Relaxed crystal structures

(NO2)PF6 (Cmmm), relaxed in HSE06+D3:
{"group": "Cmmm", "cell": {"a": 6.467, "b": 7.325, "c": 5.245}, "sites": [["P", "2a", 0, 0, 0], ["N", "2c", 0.5, 0, 0.5], ["O", "4j", 0, 0.3492, 0.5], ["F", "4i", 0, 0.2184, 0], ["F", "8o", 0.1762, 0, 0.2183]]}

(NO2)8Au(PF6)7F6 (Cmmm), relaxed in HSE06+D3:
{"group": "Cmmm", "cell": {"a": 13.101, "b": 14.577, "c": 10.581}, "sites": [["Au", "2a", 0, 0, 0], ["P", "2b", 0.5, 0, 0], ["P", "2c", 0.5, 0, 0.5], ["P", "2d", 0, 0, 0.5], ["P", "4e", 0.25, 0.25, 0], ["P", "4f", 0.25, 0.25, 0.5], ["N", "8o", 0.2568, 0, 0.2548], ["N", "8n", 0, 0.2493, 0.2509], ["O", "16r", 0.2569, 0.0758, 0.255], ["O", "8n", 0, 0.1736, 0.2531], ["O", "8n", 0, 0.3251, 0.2489], ["F", "4i", 0, 0.1296, 0], ["F", "4i", 0, 0.3904, 0], ["F", "4j", 0, 0.1099, 0.5], ["F", "4j", 0, 0.3903, 0.5], ["F", "8p", 0.2455, 0.1403, 0], ["F", "8q", 0.2498, 0.1402, 0.5], ["F", "8o", 0.1002, 0, 0.1279], ["F", "8o", 0.413, 0, 0.1083], ["F", "8o", 0.0871, 0, 0.392], ["F", "8o", 0.4132, 0, 0.3918], ["F", "16r", 0.1631, 0.253, 0.1084], ["F", "16r", 0.163, 0.2502, 0.3917]]}

(NO2)8(PBrF5)(PF6)7 (Amm2), relaxed in HSE06+D3:
{"group": "Amm2", "cell": {"a": 10.441, "b": 12.922, "c": 15.534}, "sites": [["P", "2a", 0, 0, 0.9535], ["P", "2a", 0, 0, 0.495], ["P", "2b", 0.5, 0, -0.004], ["P", "2b", 0.5, 0, 0.5042], ["P", "4d", 0, 0.2477, 0.2495], ["P", "4e", 0.5, 0.2516, 0.2452], ["N", "8f", 0.2484, 0.2487, -0.0085], ["N", "4c", 0.2606, 0, 0.2551], ["N", "4c", 0.251, 0, 0.7418], ["O", "8f", 0.2388, 0.2415, 0.0621], ["O", "8f", 0.2578, 0.2557, 0.9209], ["O", "4c", 0.2678, 0, 0.1842], ["O", "4c", 0.2517, 0, 0.3261], ["O", "4c", 0.24, 0, 0.671], ["O", "4c", 0.2622, 0, 0.8124], ["Br", "2a", 0, 0, 0.1006], ["F", "2a", 0, 0, 0.8514], ["F", "2a", 0, 0, 0.3921], ["F", "2a", 0, 0, 0.598], ["F", "2b", 0.5, 0, 0.099], ["F", "2b", 0.5, 0, 0.8931], ["F", "2b", 0.5, 0, 0.4009], ["F", "2b", 0.5, 0, 0.607], ["F", "4d", 0, 0.2524, 0.1465], ["F", "4d", 0, 0.243, 0.3525], ["F", "4e", 0.5, 0.2363, 0.1431], ["F", "4e", 0.5, 0.2664, 0.3476], ["F", "8f", 0.1096, 0.0881, 0.9546], ["F", "8f", 0.1096, 0.0883, 0.4951], ["F", "8f", 0.3903, 0.0883, -0.0039], ["F", "8f", 0.3905, 0.0884, 0.504], ["F", "8f", 0.1096, 0.1594, 0.2472], ["F", "8f", 0.1099, 0.3355, 0.2519], ["F", "8f", 0.3906, 0.1637, 0.2546], ["F", "8f", 0.3904, 0.3389, 0.2363]]}

(NO2)8Cu(PF6)7F6 (Cmmm), relaxed in HSE06+D3:
{"group": "Cmmm", "cell": {"a": 13.026, "b": 14.598, "c": 10.519}, "sites": [["Cu", "2a", 0, 0, 0], ["P", "2b", 0.5, 0, 0], ["P", "2c", 0.5, 0, 0.5], ["P", "2d", 0, 0, 0.5], ["P", "4e", 0.25, 0.25, 0], ["P", "4f", 0.25, 0.25, 0.5], ["N", "8o", 0.2538, 0, 0.2523], ["N", "8n", 0, 0.2488, 0.2504], ["O", "16r", 0.2538, 0.0757, 0.2523], ["O", "8n", 0, 0.1732, 0.2513], ["O", "8n", 0, 0.3245, 0.2496], ["F", "4i", 0, 0.1197, 0], ["F", "4i", 0, 0.3905, 0], ["F", "4j", 0, 0.1096, 0.5], ["F", "4j", 0, 0.3905, 0.5], ["F", "8p", 0.25, 0.1404, 0], ["F", "8q", 0.2502, 0.1404, 0.5], ["F", "8o", 0.0938, 0, 0.1182], ["F", "8o", 0.4125, 0, 0.1089], ["F", "8o", 0.0876, 0, 0.3912], ["F", "8o", 0.4126, 0, 0.3911], ["F", "16r", 0.1625, 0.25, 0.109], ["F", "16r", 0.1625, 0.2499, 0.3911]]}

(NO2)8Ag(PF6)7F6 (Cmmm), relaxed in HSE06+D3:
{"group": "Cmmm", "cell": {"a": 13.093, "b": 14.577, "c": 10.57}, "sites": [["Ag", "2a", 0, 0, 0], ["P", "2b", 0.5, 0, 0], ["P", "2c", 0.5, 0, 0.5], ["P", "2d", 0, 0, 0.5], ["P", "4e", 0.25, 0.25, 0], ["P", "4f", 0.25, 0.25, 0.5], ["N", "8o", 0.2564, 0, 0.2543], ["N", "8n", 0, 0.249, 0.2509], ["O", "16r", 0.2565, 0.0758, 0.2545], ["O", "8n", 0, 0.1732, 0.253], ["O", "8n", 0, 0.3248, 0.249], ["F", "4i", 0, 0.1282, 0], ["F", "4i", 0, 0.3903, 0], ["F", "4j", 0, 0.1099, 0.5], ["F", "4j", 0, 0.3903, 0.5], ["F", "8p", 0.2469, 0.1403, 0], ["F", "8q", 0.2497, 0.1402, 0.5], ["F", "8o", 0.0992, 0, 0.1265], ["F", "8o", 0.413, 0, 0.1084], ["F", "8o", 0.0871, 0, 0.3918], ["F", "8o", 0.4131, 0, 0.3917], ["F", "16r", 0.163, 0.2521, 0.1085], ["F", "16r", 0.1629, 0.2502, 0.3916]]}

(NO2)8(PClF5)(PF6)7 (Amm2), relaxed in HSE06+D3:
{"group": "Amm2", "cell": {"a": 10.474, "b": 12.934, "c": 15.171}, "sites": [["P", "2a", 0, 0, 0.967], ["P", "2a", 0, 0, 0.4966], ["P", "2b", 0.5, 0, 0.9961], ["P", "2b", 0.5, 0, 0.5013], ["P", "4d", 0, 0.2489, 0.2486], ["P", "4e", 0.5, 0.2512, 0.2463], ["N", "8f", 0.2491, 0.2493, 0.9936], ["N", "4c", 0.258, 0, 0.2533], ["N", "4c", 0.2506, 0, 0.7435], ["O", "8f", 0.2435, 0.2443, 0.0662], ["O", "8f", 0.2545, 0.2542, 0.921], ["O", "4c", 0.264, 0, 0.1806], ["O", "4c", 0.2509, 0, 0.326], ["O", "4c", 0.2443, 0, 0.6708], ["O", "4c", 0.2572, 0, 0.8161], ["Cl", "2a", 0, 0, 0.1059], ["F", "2a", 0, 0, 0.8621], ["F", "2a", 0, 0, 0.3912], ["F", "2a", 0, 0, 0.602], ["F", "2b", 0.5, 0, 0.1016], ["F", "2b", 0.5, 0, 0.8907], ["F", "2b", 0.5, 0, 0.3956], ["F", "2b", 0.5, 0, 0.6066], ["F", "4d", 0, 0.2499, 0.1431], ["F", "4d", 0, 0.2477, 0.3541], ["F", "4e", 0.5, 0.2428, 0.1412], ["F", "4e", 0.5, 0.2591, 0.3517], ["F", "8f", 0.1093, 0.088, 0.9675], ["F", "8f", 0.1093, 0.0882, 0.4966], ["F", "8f", 0.3907, 0.0881, 0.9962], ["F", "8f", 0.3908, 0.0882, 0.5012], ["F", "8f", 0.1094, 0.1607, 0.2483], ["F", "8f", 0.1094, 0.3368, 0.249], ["F", "8f", 0.3909, 0.163, 0.2516], ["F", "8f", 0.3907, 0.3389, 0.2414]]}

(NO2)8(PBrF5)(PF6)7 (Cmm2), relaxed in HSE06+D3:
{"group": "Cmm2", "cell": {"a": 10.481, "b": 12.934, "c": 15.419}, "sites": [["P", "2a", 0, 0, 0], ["P", "2a", 0, 0, 0.4568], ["P", "2b", 0, 0.5, 0.4582], ["P", "2b", 0, 0.5, 0.965], ["P", "4e", 0, 0.2494, 0.6956], ["P", "4e", 0, 0.2523, 0.2196], ["N", "4c", 0.25, 0.25, 0.4584], ["N", "4c", 0.25, 0.25, 0.9733], ["N", "4d", 0.2515, 0, 0.2209], ["N", "4d", 0.2603, 0, 0.6938], ["Br", "2a", 0, 0, 0.8516], ["O", "4c", 0.25, 0.25, 0.0449], ["O", "4c", 0.25, 0.25, 0.3868], ["O", "4c", 0.25, 0.25, 0.53], ["O", "4c", 0.25, 0.25, 0.9015], ["O", "4d", 0.2459, 0, 0.2924], ["O", "4d", 0.2483, 0, 0.6226], ["O", "4d", 0.257, 0, 0.1494], ["O", "4d", 0.2702, 0, 0.7652], ["F", "2a", 0, 0, 0.1031], ["F", "2a", 0, 0, 0.353], ["F", "2a", 0, 0, 0.5605], ["F", "2b", 0, 0.5, 0.0687], ["F", "2b", 0, 0.5, 0.3545], ["F", "2b", 0, 0.5, 0.5621], ["F", "2b", 0, 0.5, 0.8614], ["F", "4e", 0, 0.2423, 0.5918], ["F", "4e", 0, 0.2482, 0.3233], ["F", "4e", 0, 0.257, 0.1158], ["F", "4e", 0, 0.2578, 0.799], ["F", "8f", 0.1093, 0.0881, 0.4567], ["F", "8f", 0.1091, 0.0881, 0.999], ["F", "8f", 0.1093, 0.1617, 0.6998], ["F", "8f", 0.1094, 0.1646, 0.217], ["F", "8f", 0.1091, 0.3376, 0.6907], ["F", "8f", 0.1091, 0.3406, 0.2221], ["F", "8f", 0.1092, 0.4119, 0.4583], ["F", "8f", 0.1092, 0.4117, 0.965]]}

(NO2)8(IF6)(PF6)7 (Cmmm), relaxed in HSE06+D3:
{"group": "Cmmm", "cell": {"a": 13.133, "b": 14.643, "c": 10.638}, "sites": [["I", "2a", 0, 0, 0], ["P", "2b", 0.5, 0, 0], ["P", "2c", 0.5, 0, 0.5], ["P", "2d", 0, 0, 0.5], ["P", "4e", 0.25, 0.25, 0], ["P", "4f", 0.25, 0.25, 0.5], ["N", "8o", 0.2579, 0, 0.2567], ["N", "8n", 0, 0.2512, 0.2515], ["O", "16r", 0.2586, 0.0754, 0.2572], ["O", "8n", 0, 0.1759, 0.2553], ["O", "8n", 0, 0.3266, 0.2481], ["F", "4i", 0, 0.1343, 0], ["F", "4i", 0, 0.3909, 0], ["F", "4j", 0, 0.1095, 0.5], ["F", "4j", 0, 0.3908, 0.5], ["F", "8p", 0.2425, 0.1409, 0], ["F", "8q", 0.2482, 0.1407, 0.5], ["F", "8o", 0.105, 0, 0.133], ["F", "8o", 0.4132, 0, 0.1078], ["F", "8o", 0.0869, 0, 0.3926], ["F", "8o", 0.4134, 0, 0.3924], ["F", "16r", 0.1634, 0.2549, 0.1079], ["F", "16r", 0.1632, 0.2513, 0.3923]]}

(NO2)8(IF6)(PF6)7 (Pm), no spin, relaxed in HSE06+D3:
{"group": "Pm", "cell": {"a": 9.725, "b": 10.687, "c": 9.875, "beta": 96.77}, "sites": [["I", "1a", 0.0231, 0, 0.0129], ["P", "1a", 0.5016, 0, 0.5027], ["P", "1b", 0.5068, 0.5, 0.5031], ["P", "1b", 0.0039, 0.5, -0.0112], ["P", "1a", 0.4893, 0, 0.0033], ["P", "1a", -0.0002, 0, 0.4911], ["P", "1b", 0.4986, 0.5, -0.0012], ["P", "1b", 0.0005, 0.5, 0.4959], ["N", "2c", 0.2518, 0.2587, 0.2645], ["N", "2c", 0.7497, 0.2526, 0.7459], ["N", "2c", 0.25, 0.2509, 0.7456], ["N", "2c", 0.7453, 0.2532, 0.2502], ["O", "2c", 0.3239, 0.2566, 0.186], ["O", "2c", 0.183, 0.2623, 0.3457], ["O", "2c", 0.6738, 0.2523, 0.8208], ["O", "2c", 0.8254, 0.2524, 0.6709], ["O", "2c", 0.1719, 0.2541, 0.8181], ["O", "2c", 0.8191, 0.2563, 0.1734], ["O", "2c", 0.3282, 0.2482, 0.6731], ["O", "2c", 0.6715, 0.2502, 0.3271], ["F", "1a", 0.1256, 0, 0.8484], ["F", "1a", 0.8688, 0, 0.1119], ["F", "2c", 0.0706, 0.1568, 0.1249], ["F", "2c", 0.9119, 0.1167, 0.9047], ["F", "1a", 0.3904, 0, 0.6095], ["F", "1a", 0.613, 0, 0.3962], ["F", "1b", 0.1045, 0.5, 0.8712], ["F", "1b", 0.901, 0.5, 0.1042], ["F", "1b", 0.3947, 0.5, 0.6092], ["F", "1b", 0.6185, 0.5, 0.3966], ["F", "1a", 0.3633, 0, 0.0963], ["F", "1a", 0.1053, 0, 0.378], ["F", "1a", 0.613, 0, 0.9102], ["F", "1a", 0.8945, 0, 0.604], ["F", "1b", 0.3896, 0.5, 0.1078], ["F", "1b", 0.1083, 0.5, 0.3851], ["F", "1b", 0.6084, 0.5, 0.8904], ["F", "1b", 0.8932, 0.5, 0.6065], ["F", "2c", 0.4144, 0.1073, 0.4149], ["F", "2c", 0.589, 0.1073, 0.5909], ["F", "2c", 0.097, 0.3938, 0.0697], ["F", "2c", 0.9101, 0.3927, 0.9065], ["F", "2c", 0.4202, 0.3928, 0.415], ["F", "2c", 0.5936, 0.3928, 0.5911], ["F", "2c", 0.411, 0.1074, 0.9085], ["F", "2c", 0.9085, 0.1072, 0.4069], ["F", "2c", 0.5667, 0.1069, 0.0995], ["F", "2c", 0.0908, 0.1076, 0.5742], ["F", "2c", 0.4104, 0.3927, 0.9121], ["F", "2c", 0.9111, 0.3927, 0.4105], ["F", "2c", 0.5873, 0.3927, 0.0857], ["F", "2c", 0.0906, 0.3927, 0.5811]]}

(NO2)8(ClF6)(PF6)7 (Cmmm), relaxed in HSE06+D3:
{"group": "Cmmm", "cell": {"a": 13.031, "b": 14.64, "c": 10.54}, "sites": [["Cl", "2a", 0, 0, 0], ["P", "2b", 0.5, 0, 0], ["P", "2c", 0.5, 0, 0.5], ["P", "2d", 0, 0, 0.5], ["P", "4e", 0.25, 0.25, 0], ["P", "4f", 0.25, 0.25, 0.5], ["N", "8o", 0.2539, 0, 0.2528], ["N", "8n", 0, 0.2498, 0.2507], ["O", "16r", 0.2541, 0.0755, 0.253], ["O", "8n", 0, 0.1744, 0.2519], ["O", "8n", 0, 0.3253, 0.2496], ["F", "4i", 0, 0.1197, 0], ["F", "4i", 0, 0.3908, 0], ["F", "4j", 0, 0.1094, 0.5], ["F", "4j", 0, 0.3907, 0.5], ["F", "8p", 0.2491, 0.1407, 0], ["F", "8q", 0.2496, 0.1407, 0.5], ["F", "8o", 0.0953, 0, 0.1195], ["F", "8o", 0.4126, 0, 0.1087], ["F", "8o", 0.0875, 0, 0.3915], ["F", "8o", 0.4126, 0, 0.3914], ["F", "16r", 0.1625, 0.2506, 0.1087], ["F", "16r", 0.1625, 0.2503, 0.3913]]}

(NO2)8(PBrF5)(PF6)7 (Cm), no spin, relaxed in HSE06+D3:
{"group": "Cm", "cell": {"a": 12.916, "b": 10.458, "c": 15.487, "beta": 91.09}, "sites": [["P", "2a", 0, 0, 0.995], ["Br", "2a", 0.043, 0, 0.8519], ["F", "2a", 0.9739, 0, 0.0948], ["F", "4b", 0.0864, 0.1096, 0.0115], ["F", "4b", 0.9142, 0.1089, 0.9761], ["P", "2a", 0.004, 0, 0.4553], ["P", "2a", 0.507, 0, 0.4569], ["P", "2a", 0.5033, 0, 0.9643], ["P", "2a", 0.2636, 0, 0.6853], ["P", "2a", 0.7636, 0, 0.7035], ["P", "2a", 0.2526, 0, 0.2159], ["P", "2a", 0.7483, 0, 0.2201], ["N", "4b", 0.2557, 0.25, 0.4569], ["N", "4b", 0.2495, 0.2448, 0.9717], ["N", "4b", 0.0008, 0.2512, 0.2196], ["N", "4b", 0.0104, 0.2596, 0.6934], ["O", "4b", 0.2562, 0.2527, 0.0427], ["O", "4b", 0.2551, 0.246, 0.3856], ["O", "4b", 0.2564, 0.254, 0.5282], ["O", "4b", 0.2428, 0.2365, 0.9006], ["O", "4b", 0.0043, 0.2458, 0.2908], ["O", "4b", 0.0135, 0.2473, 0.6226], ["O", "4b", -0.0027, 0.2566, 0.1484], ["O", "4b", 0.0077, 0.2702, 0.7643], ["F", "2a", 0.0026, 0, 0.3518], ["F", "2a", 0.0052, 0, 0.5585], ["F", "2a", 0.5015, 0, 0.0675], ["F", "2a", 0.4983, 0, 0.3537], ["F", "2a", 0.5162, 0, 0.5601], ["F", "2a", 0.5054, 0, 0.8612], ["F", "2a", 0.2454, 0, 0.5827], ["F", "2a", 0.762, 0, 0.6], ["F", "2a", 0.243, 0, 0.3187], ["F", "2a", 0.7507, 0, 0.3234], ["F", "2a", 0.2633, 0, 0.113], ["F", "2a", 0.7453, 0, 0.1167], ["F", "2a", 0.2834, 0, 0.7872], ["F", "2a", 0.7642, 0, 0.8068], ["F", "4b", 0.092, 0.1096, 0.4557], ["F", "4b", 0.9157, 0.1094, 0.4545], ["F", "4b", 0.1765, 0.1095, 0.6946], ["F", "4b", 0.8515, 0.1095, 0.7039], ["F", "4b", 0.1647, 0.1093, 0.2085], ["F", "4b", 0.8361, 0.1097, 0.22], ["F", "4b", 0.351, 0.1094, 0.6749], ["F", "4b", 0.6749, 0.1093, 0.7025], ["F", "4b", 0.3407, 0.1094, 0.2232], ["F", "4b", 0.6598, 0.1093, 0.2203], ["F", "4b", 0.419, 0.1094, 0.4608], ["F", "4b", 0.595, 0.1094, 0.4531], ["F", "4b", 0.4147, 0.1093, 0.9618], ["F", "4b", 0.5917, 0.1095, 0.9668]]}

(NO2)7Pd(NO)(PF6)8 (Cm), relaxed in HSE06+D3:
{"group": "Cm", "cell": {"a": 14.843, "b": 13.045, "c": 10.476, "beta": 90.74}, "sites": [["Pd", "2a", 0.0875, 0, 0.0331], ["N", "2a", 0.9799, 0, 0.9526], ["O", "2a", 0.9129, 0, 0.0005], ["N", "2a", 0.5045, 0, -0.001], ["O", "2a", 0.5789, 0, 0.0016], ["O", "2a", 0.4301, 0, -0.0029], ["N", "2a", -0.0028, 0, 0.5088], ["O", "2a", 0.0714, 0, 0.5193], ["O", "2a", 0.9231, 0, 0.4979], ["N", "2a", 0.5019, 0, 0.4982], ["O", "2a", 0.5762, 0, 0.5024], ["O", "2a", 0.4275, 0, 0.4938], ["N", "4b", 0.2536, 0.2572, -0.0036], ["O", "4b", 0.328, 0.2563, 0.0012], ["O", "4b", 0.1791, 0.2571, -0.0081], ["N", "4b", 0.2487, 0.2507, 0.5009], ["O", "4b", 0.3232, 0.2509, 0.5025], ["O", "4b", 0.1743, 0.2498, 0.4991], ["P", "4b", 0.0012, 0.2519, 0.2503], ["F", "4b", 0.1091, 0.2535, 0.25], ["F", "4b", 0.8932, 0.251, 0.2508], ["F", "4b", 0.001, 0.1573, 0.1521], ["F", "4b", -0.0009, 0.3313, 0.1312], ["F", "4b", 0.0032, 0.1731, 0.3696], ["F", "4b", 0.0013, 0.3473, 0.3484], ["P", "4b", 0, 0.2598, 0.7464], ["F", "4b", 0.108, 0.2605, 0.7425], ["F", "4b", 0.8919, 0.2596, 0.7487], ["F", "4b", -0.0019, 0.1595, 0.6559], ["F", "4b", -0.0032, 0.3318, 0.6205], ["F", "4b", 0.0033, 0.1898, 0.8716], ["F", "4b", 0.0017, 0.3612, 0.8351], ["P", "2a", 0.2437, 0, 0.2527], ["F", "2a", 0.1367, 0, 0.2775], ["F", "2a", 0.3482, 0, 0.2239], ["F", "4b", 0.2269, 0.0868, 0.1423], ["F", "4b", 0.2571, 0.0876, 0.3581], ["P", "2a", 0.2493, 0, 0.7557], ["F", "2a", 0.1424, 0, 0.776], ["F", "2a", 0.3556, 0, 0.7369], ["F", "4b", 0.2381, 0.0875, 0.6476], ["F", "4b", 0.2596, 0.0874, 0.8649], ["P", "2a", 0.7474, 0, 0.2523], ["F", "2a", 0.6395, 0, 0.2487], ["F", "2a", 0.8547, 0, 0.2569], ["F", "4b", 0.7479, 0.0874, 0.143], ["F", "4b", 0.7461, 0.0876, 0.3615], ["P", "2a", 0.7513, 0, 0.7442], ["F", "2a", 0.6438, 0, 0.7489], ["F", "2a", 0.8587, 0, 0.7386], ["F", "4b", 0.7478, 0.0875, 0.635], ["F", "4b", 0.7547, 0.0874, 0.8533]]}

(NO2)7Pd(NO)(PF6)8 (Pm), relaxed in HSE06+D3:
{"group": "Pm", "cell": {"a": 9.868, "b": 10.533, "c": 9.726, "beta": 95.37}, "sites": [["Pd", "1a", 0.1322, 0, 0.9439], ["N", "1a", 0.9671, 0, 1.0072], ["O", "1a", 0.9413, 0, 0.1169], ["N", "1a", 0.5048, 0, 0.4966], ["O", "1a", 0.5802, 0, 0.4197], ["O", "1a", 0.4291, 0, 0.5734], ["N", "1a", 0.5244, 0, 0.0031], ["O", "1a", 0.596, 0, 0.9224], ["O", "1a", 0.451, 0, 0.0823], ["N", "1a", -0.0069, 0, 0.4985], ["O", "1a", 0.0683, 0, 0.4211], ["O", "1a", 0.9187, 0, 0.5766], ["N", "1b", -0.0045, 0.5, 0.002], ["O", "1b", 0.0678, 0.5, 0.9218], ["O", "1b", 0.9235, 0.5, 0.0824], ["N", "1b", 0.5007, 0.5, 0.4992], ["O", "1b", 0.5759, 0.5, 0.4221], ["O", "1b", 0.425, 0.5, 0.5761], ["N", "1b", 0.5012, 0.5, 0.0021], ["O", "1b", 0.5723, 0.5, 0.9208], ["O", "1b", 0.4294, 0.5, 0.0827], ["N", "1b", -0.0013, 0.5, 0.4998], ["O", "1b", 0.0728, 0.5, 0.4214], ["O", "1b", 0.9254, 0.5, 0.5789], ["P", "2c", 0.2616, 0.2525, 0.2537], ["F", "2c", 0.3767, 0.2537, 0.1478], ["F", "2c", 0.1468, 0.2509, 0.3595], ["F", "2c", 0.3467, 0.1462, 0.3457], ["F", "2c", 0.3412, 0.3633, 0.3428], ["F", "2c", 0.1829, 0.1413, 0.165], ["F", "2c", 0.1768, 0.3587, 0.1618], ["P", "2c", 0.7392, 0.2543, 0.7448], ["F", "2c", 0.8521, 0.2571, 0.6365], ["F", "2c", 0.6243, 0.2529, 0.8518], ["F", "2c", 0.8205, 0.1453, 0.8303], ["F", "2c", 0.8219, 0.3623, 0.8363], ["F", "2c", 0.6546, 0.1477, 0.652], ["F", "2c", 0.6555, 0.3644, 0.6576], ["P", "2c", 0.2414, 0.249, 0.7539], ["F", "2c", 0.3607, 0.2416, 0.6553], ["F", "2c", 0.1226, 0.253, 0.8556], ["F", "2c", 0.3143, 0.1344, 0.8498], ["F", "2c", 0.3257, 0.3526, 0.8485], ["F", "2c", 0.1575, 0.1423, 0.662], ["F", "2c", 0.1677, 0.3599, 0.6614], ["P", "2c", 0.7543, 0.2538, 0.2507], ["F", "2c", 0.8695, 0.2554, 0.146], ["F", "2c", 0.6386, 0.2528, 0.3554], ["F", "2c", 0.837, 0.1463, 0.3424], ["F", "2c", 0.8345, 0.3637, 0.3414], ["F", "2c", 0.6739, 0.1439, 0.1601], ["F", "2c", 0.6708, 0.3614, 0.1594]]}
